Relaxed point defects in AgTaS3 (Cmcm)

Each is one defect in a periodic cell, named by the atoms that it adds and removes. Nearby atoms may have rearranged, and its site needn't be the most stable one. Unless it was free, the lattice is the bulk crystal's, which may come from another functional.

One Ag vacancy (Ag11S36Ta12), relaxed in r2SCAN+rVV10:
59
Lattice="10.1113 0 0 -5.0556 7.0035 -7.7726 5.0556 7.0035 7.7726" pbc="T T T"
S 5.056 5.547 -5.903
S -1.687 5.557 -5.83
S 1.687 5.557 -5.83
S 0 9.421 -4.427
S 3.364 9.408 -4.424
S 6.747 9.408 -4.424
Ag -1.7 7.001 -3.881
Ag 1.7 7.001 -3.881
Ag 5.056 6.99 -3.945
S 0 4.606 -3.34
S 3.373 4.589 -3.34
S 6.738 4.589 -3.34
S 5.056 8.439 -1.961
Ta 1.665 3.315 -1.941
Ta 5.056 3.334 -1.943
Ta 8.447 3.315 -1.941
S 1.68 8.461 -1.941
S 8.431 8.461 -1.941
Ta 3.369 10.338 -1.94
Ta 6.742 10.338 -1.94
Ta 0 10.359 -1.941
S 1.689 11.612 -0.559
S 8.422 11.612 -0.559
S 0 4.585 -0.536
S 3.369 4.593 -0.543
S 6.742 4.593 -0.543
S 5.056 11.6 -0.545
Ag 3.287 0 0
Ag 6.825 0 0
Ag 1.688 7.003 0
Ag 5.056 7.003 0
Ag 8.424 7.003 0
S 5.056 2.407 0.545
S 3.369 9.414 0.543
S 6.742 9.414 0.543
S 10.111 9.422 0.536
S 1.689 2.395 0.559
S 8.422 2.395 0.559
Ta 10.111 3.648 1.941
Ta 3.369 3.669 1.94
Ta 6.742 3.669 1.94
S 1.68 5.546 1.941
S 8.431 5.546 1.941
Ta 1.665 10.692 1.941
Ta 5.056 10.673 1.943
Ta 8.447 10.692 1.941
S 5.056 5.568 1.961
S 3.373 9.417 3.34
S 6.738 9.417 3.34
S 10.111 9.401 3.34
Ag 5.056 7.016 3.945
Ag 8.411 7.006 3.881
Ag 11.811 7.006 3.881
S 3.364 4.599 4.424
S 6.747 4.599 4.424
S 10.111 4.586 4.427
S 8.424 8.45 5.83
S 11.798 8.45 5.83
S 5.056 8.46 5.903
